Relaxed surfaces of BiCu6O8 (Fm-3m)

Miller indices refer to the conventional cell with roughly a = 9.3 Å. A slab's termination, or an adsorbate's site, needn't be the most stable one. Unless it was free, the lattice is the bulk crystal's, which may come from another functional.

A (111) slab (4 Bi, 24 Cu and 32 O atoms), relaxed in RPBE with the first 30 atoms held:
60
Lattice="6.7203 0 0 0 11.6407 0 0 0 23.8504" pbc="T T F"
O 3.36 0.357 6.313
O 1.989 2.733 6.314
O 4.732 2.733 6.314
O 0 6.177 6.313
O 1.372 8.553 6.314
O 5.349 8.553 6.314
Bi 0 3.881 6.748
Bi 3.36 9.701 6.748
Cu 1.721 0.994 6.936
Cu 5 0.994 6.936
Cu 3.36 3.834 6.937
Cu 1.639 6.815 6.936
Cu 5.081 6.815 6.936
Cu 0 9.655 6.937
O 0 1.61 7.606
O 1.966 5.016 7.606
O 4.754 5.016 7.606
O 3.36 7.43 7.606
O 1.394 10.837 7.606
O 5.327 10.837 7.606
O 0 3.881 9.15
O 3.36 9.701 9.15
Cu 0 1.941 9.517
Cu 1.68 4.851 9.517
Cu 5.04 4.851 9.517
Cu 3.36 7.762 9.517
Cu 1.68 10.672 9.517
Cu 5.04 10.672 9.517
O 0 0.002 9.883
O 3.36 5.822 9.883
O 0 2.254 11.448
O 1.409 4.695 11.448
O 5.311 4.695 11.448
O 3.36 8.075 11.448
O 1.951 10.516 11.448
O 4.77 10.516 11.448
Cu 3.36 0.015 12.214
Cu 1.692 2.905 12.214
Cu 5.029 2.905 12.214
Cu 0 5.835 12.214
Cu 1.669 8.725 12.214
Cu 5.052 8.725 12.214
Bi 0 0.001 12.265
Bi 3.36 5.822 12.265
O 1.941 1.122 13.009
O 4.779 1.122 13.009
O 3.36 3.58 13.009
O 1.419 6.943 13.009
O 5.301 6.943 13.009
O 0 9.4 13.009
O 0 0.001 14.959
Cu 1.751 1.012 15.004
Cu 4.969 1.012 15.004
Cu 3.36 3.8 15.004
O 3.36 5.822 14.959
Cu 1.609 6.833 15.004
Cu 5.111 6.833 15.004
Cu 0 9.62 15.004
O 3.36 1.942 15.55
O 0 7.762 15.55

A (111) slab (4 Bi, 24 Cu and 32 O atoms), relaxed in RPBE with the first 30 atoms held:
60
Lattice="6.7203 0 0 0 11.6407 0 0 0 23.8504" pbc="T T F"
O 3.36 1.94 5.779
O 0 7.761 5.779
Cu 1.747 1.009 6.319
Cu 4.973 1.009 6.319
Cu 3.36 3.804 6.319
Cu 1.613 6.83 6.319
Cu 5.107 6.83 6.319
Cu 0 9.624 6.319
O 0 0 6.351
O 3.36 5.821 6.351
O 1.936 1.119 8.304
O 4.785 1.119 8.304
O 3.36 3.586 8.304
O 1.424 6.94 8.304
O 5.296 6.94 8.304
O 0 9.406 8.304
Bi 0 0.001 9.09
Cu 3.36 0.001 9.09
Cu 1.68 2.912 9.09
Cu 5.04 2.912 9.09
Cu 0 5.822 9.09
Bi 3.36 5.822 9.09
Cu 1.68 8.732 9.09
Cu 5.04 8.732 9.09
O 0 2.242 9.883
O 1.419 4.701 9.882
O 5.301 4.701 9.882
O 3.36 8.063 9.883
O 1.941 10.522 9.882
O 4.779 10.522 9.882
O 0 0.001 11.405
O 3.36 5.822 11.405
Cu 0 1.943 11.82
Cu 1.678 4.851 11.82
Cu 5.042 4.851 11.82
Cu 3.36 7.764 11.82
Cu 1.682 10.671 11.82
Cu 5.038 10.671 11.82
O 0 3.881 12.305
O 3.36 9.702 12.305
O 0 1.603 13.736
O 1.973 5.021 13.736
O 4.747 5.021 13.736
O 3.36 7.423 13.736
O 1.387 10.841 13.736
O 5.334 10.841 13.736
Cu 1.719 0.994 14.393
Cu 5.002 0.994 14.393
Cu 3.36 3.837 14.393
Cu 1.641 6.814 14.393
Cu 5.079 6.814 14.393
Cu 0 9.657 14.393
Bi 0 3.881 14.626
Bi 3.36 9.702 14.626
O 3.36 0.362 15.013
O 1.992 2.731 15.013
O 4.728 2.731 15.013
O 0 6.182 15.013
O 1.368 8.551 15.013
O 5.353 8.551 15.013

A (111) slab with O added as an adsorbate (4 Bi, 24 Cu and 33 O atoms), relaxed in RPBE with the first 30 atoms held:
61
Lattice="6.7203 0 0 0 11.6407 0 0 0 23.8504" pbc="T T F"
O 3.36 0.357 6.313
O 1.989 2.733 6.314
O 4.732 2.733 6.314
O 0 6.177 6.313
O 1.372 8.553 6.314
O 5.349 8.553 6.314
Bi 0 3.881 6.748
Bi 3.36 9.701 6.748
Cu 1.721 0.994 6.936
Cu 5 0.994 6.936
Cu 3.36 3.834 6.937
Cu 1.639 6.815 6.936
Cu 5.081 6.815 6.936
Cu 0 9.655 6.937
O 0 1.61 7.606
O 1.966 5.016 7.606
O 4.754 5.016 7.606
O 3.36 7.43 7.606
O 1.394 10.837 7.606
O 5.327 10.837 7.606
O 0 3.881 9.15
O 3.36 9.701 9.15
Cu 0 1.941 9.517
Cu 1.68 4.851 9.517
Cu 5.04 4.851 9.517
Cu 3.36 7.762 9.517
Cu 1.68 10.672 9.517
Cu 5.04 10.672 9.517
O 0 0.002 9.883
O 3.36 5.822 9.883
O 3.36 8.075 11.447
O 1.948 10.513 11.441
O 4.773 10.513 11.441
O 0 2.259 11.451
O 1.41 4.692 11.456
O 5.31 4.692 11.456
Bi 0 0.009 12.227
Cu 3.36 0.007 12.21
Cu 0 5.838 12.248
Bi 3.36 5.817 12.248
Cu 1.662 8.736 12.22
Cu 5.058 8.736 12.22
Cu 1.692 2.899 12.25
Cu 5.029 2.899 12.25
O 1.933 1.105 13.012
O 4.787 1.105 13.012
O 1.403 6.961 13.03
O 5.317 6.961 13.03
O 0 9.426 13.026
O 3.36 3.552 13.088
O 0 0.025 14.946
Cu 1.743 0.865 15.002
Cu 4.977 0.865 15.002
Cu 1.534 7.156 14.997
Cu 5.186 7.156 14.997
Cu 0 9.759 15.035
Cu 3.36 3.409 15.077
O 3.36 6.383 15.125
O 3.36 1.601 15.615
O 0 7.997 15.675
O 3.36 5.136 15.856

A (111) slab with O added as an adsorbate (4 Bi, 24 Cu and 33 O atoms), relaxed in RPBE with the first 30 atoms held:
61
Lattice="6.7203 0 0 0 11.6407 0 0 0 23.8504" pbc="T T F"
O 3.36 0.357 6.313
O 1.989 2.733 6.314
O 4.732 2.733 6.314
O 0 6.177 6.313
O 1.372 8.553 6.314
O 5.349 8.553 6.314
Bi 0 3.881 6.748
Bi 3.36 9.701 6.748
Cu 1.721 0.994 6.936
Cu 5 0.994 6.936
Cu 3.36 3.834 6.937
Cu 1.639 6.815 6.936
Cu 5.081 6.815 6.936
Cu 0 9.655 6.937
O 0 1.61 7.606
O 1.966 5.016 7.606
O 4.754 5.016 7.606
O 3.36 7.43 7.606
O 1.394 10.837 7.606
O 5.327 10.837 7.606
O 0 3.881 9.15
O 3.36 9.701 9.15
Cu 0 1.941 9.517
Cu 1.68 4.851 9.517
Cu 5.04 4.851 9.517
Cu 3.36 7.762 9.517
Cu 1.68 10.672 9.517
Cu 5.04 10.672 9.517
O 0 0.002 9.883
O 3.36 5.822 9.883
O 0.063 2.262 11.42
O 1.426 4.691 11.442
O 5.339 4.747 11.417
O 3.374 8.064 11.444
O 4.797 10.448 11.428
O 1.889 10.48 11.431
Cu 3.328 11.599 12.048
Cu 5.06 2.951 12.061
Cu 1.753 2.895 12.164
Cu 0.018 5.835 12.215
Bi 3.366 5.826 12.237
Cu 1.682 8.714 12.2
Cu 5.072 8.687 12.19
O 4.657 1.185 12.517
Bi 6.595 0.076 12.577
O 2.049 1.107 12.917
O 3.427 3.592 12.959
O 1.44 6.932 12.993
O 5.301 6.916 13.014
O 0.03 9.292 12.99
O 0.025 1.586 14.561
O 5.395 10.868 14.654
Cu 1.848 1.65 14.822
O 3.303 5.814 14.934
Cu 6.201 9.231 14.897
Cu 3.443 3.888 14.974
Cu 1.545 6.727 14.977
Cu 5.03 6.681 15.026
Cu 5.032 1.006 15.15
O 3.524 2.103 15.561
O 6.64 7.516 15.567

A (111) slab with O added as an adsorbate (4 Bi, 24 Cu and 33 O atoms), relaxed in RPBE with the first 30 atoms held:
61
Lattice="6.7203 0 0 0 11.6407 0 0 0 23.8504" pbc="T T F"
O 3.36 0.357 6.313
O 1.989 2.733 6.314
O 4.732 2.733 6.314
O 0 6.177 6.313
O 1.372 8.553 6.314
O 5.349 8.553 6.314
Bi 0 3.881 6.748
Bi 3.36 9.701 6.748
Cu 1.721 0.994 6.936
Cu 5 0.994 6.936
Cu 3.36 3.834 6.937
Cu 1.639 6.815 6.936
Cu 5.081 6.815 6.936
Cu 0 9.655 6.937
O 0 1.61 7.606
O 1.966 5.016 7.606
O 4.754 5.016 7.606
O 3.36 7.43 7.606
O 1.394 10.837 7.606
O 5.327 10.837 7.606
O 0 3.881 9.15
O 3.36 9.701 9.15
Cu 0 1.941 9.517
Cu 1.68 4.851 9.517
Cu 5.04 4.851 9.517
Cu 3.36 7.762 9.517
Cu 1.68 10.672 9.517
Cu 5.04 10.672 9.517
O 0 0.002 9.883
O 3.36 5.822 9.883
O 6.716 2.278 11.404
O 1.395 4.733 11.439
O 5.324 4.73 11.437
O 1.924 10.466 11.435
O 4.795 10.463 11.439
O 3.359 8.047 11.471
Cu 1.686 2.913 12.1
Cu 5.034 2.918 12.099
Cu 3.361 11.633 12.102
Bi 0.009 0.023 12.257
Bi 3.358 5.816 12.287
Cu 6.704 5.851 12.274
Cu 1.659 8.722 12.273
Cu 5.06 8.72 12.306
O 1.994 1.147 12.799
O 4.702 1.162 12.85
O 3.36 3.451 12.922
O 1.391 6.961 13.064
O 5.298 6.952 13.125
O 0.013 9.415 13.136
Cu 3.463 2.145 14.311
O 2.892 5.627 15.049
Cu 1.48 6.836 15.02
Cu 5.343 7.025 15.112
Cu 0.121 9.625 15.135
O 0.156 7.866 15.733
O 0.138 11.392 15.72
Cu 1.82 0.427 15.825
Cu 5.173 0.419 15.855
O 3.499 1.12 15.859
O 3.84 6.232 15.87

A (111) slab (4 Bi, 24 Cu and 32 O atoms), relaxed in RPBE with the first 30 atoms held:
60
Lattice="6.7203 0 0 0 11.6407 0 0 0 23.8504" pbc="T T F"
O 3.36 0.357 6.313
O 1.989 2.733 6.314
O 4.732 2.733 6.314
O 0 6.177 6.313
O 1.372 8.553 6.314
O 5.349 8.553 6.314
Bi 0 3.881 6.748
Bi 3.36 9.701 6.748
Cu 1.721 0.994 6.936
Cu 5 0.994 6.936
Cu 3.36 3.834 6.937
Cu 1.639 6.815 6.936
Cu 5.081 6.815 6.936
Cu 0 9.655 6.937
O 0 1.61 7.606
O 1.966 5.016 7.606
O 4.754 5.016 7.606
O 3.36 7.43 7.606
O 1.394 10.837 7.606
O 5.327 10.837 7.606
O 0 3.881 9.15
O 3.36 9.701 9.15
Cu 0 1.941 9.517
Cu 1.68 4.851 9.517
Cu 5.04 4.851 9.517
Cu 3.36 7.762 9.517
Cu 1.68 10.672 9.517
Cu 5.04 10.672 9.517
O 0 0.002 9.883
O 3.36 5.822 9.883
O 6.684 2.252 11.444
O 1.407 4.71 11.433
O 5.309 4.697 11.443
O 3.369 8.071 11.437
O 1.938 10.502 11.449
O 4.784 10.518 11.453
Cu 3.359 0.006 12.194
Cu 1.663 2.939 12.196
Cu 5.012 2.918 12.21
Bi 3.361 5.821 12.246
Cu 6.719 5.833 12.206
Cu 1.68 8.709 12.185
Cu 5.053 8.705 12.176
Bi 6.692 11.616 12.373
O 0.012 9.312 12.949
O 1.943 1.161 12.987
O 4.736 1.163 13.01
O 3.353 3.604 13.037
O 1.426 6.935 12.991
O 5.305 6.931 12.988
Cu 2.668 1.662 14.608
O 6.375 11.318 14.816
Cu 6.524 9.465 14.935
O 3.387 6.002 14.969
Cu 1.625 6.878 14.985
Cu 5.116 6.868 14.999
Cu 5.112 1.002 15.067
Cu 3.66 4.115 15.125
O 0.003 7.697 15.553
O 3.954 2.349 15.733

A (111) slab (4 Bi, 24 Cu and 32 O atoms), relaxed in RPBE with the first 30 atoms held:
60
Lattice="6.7203 0 0 0 11.6407 0 0 0 23.8504" pbc="T T F"
O 3.36 0.357 6.313
O 1.989 2.733 6.314
O 4.732 2.733 6.314
O 0 6.177 6.313
O 1.372 8.553 6.314
O 5.349 8.553 6.314
Bi 0 3.881 6.748
Bi 3.36 9.701 6.748
Cu 1.721 0.994 6.936
Cu 5 0.994 6.936
Cu 3.36 3.834 6.937
Cu 1.639 6.815 6.936
Cu 5.081 6.815 6.936
Cu 0 9.655 6.937
O 0 1.61 7.606
O 1.966 5.016 7.606
O 4.754 5.016 7.606
O 3.36 7.43 7.606
O 1.394 10.837 7.606
O 5.327 10.837 7.606
O 0 3.881 9.15
O 3.36 9.701 9.15
Cu 0 1.941 9.517
Cu 1.68 4.851 9.517
Cu 5.04 4.851 9.517
Cu 3.36 7.762 9.517
Cu 1.68 10.672 9.517
Cu 5.04 10.672 9.517
O 0 0.002 9.883
O 3.36 5.822 9.883
O 0 2.272 11.413
O 1.413 4.701 11.433
O 5.305 4.699 11.434
O 1.929 10.485 11.434
O 4.793 10.483 11.434
O 3.36 8.053 11.467
Cu 3.361 0.002 12.122
Cu 1.687 2.915 12.134
Cu 5.032 2.912 12.135
Cu 6.719 5.818 12.163
Cu 1.65 8.722 12.216
Cu 5.071 8.72 12.215
Bi 6.718 0.018 12.273
Bi 3.36 5.834 12.377
O 2.009 1.158 12.865
O 4.718 1.153 12.856
O 1.364 6.945 12.949
O 3.361 3.463 13.01
O 5.354 6.943 12.95
O 6.719 9.385 13.09
Cu 3.335 2.088 14.343
O 3.358 6.351 14.787
Cu 1.637 7.007 14.928
Cu 5.08 7.005 14.929
Cu 6.707 9.398 15.144
O 6.719 7.586 15.588
O 6.686 11.188 15.664
Cu 1.652 0.226 15.795
Cu 4.999 0.228 15.788
O 3.325 0.944 15.817
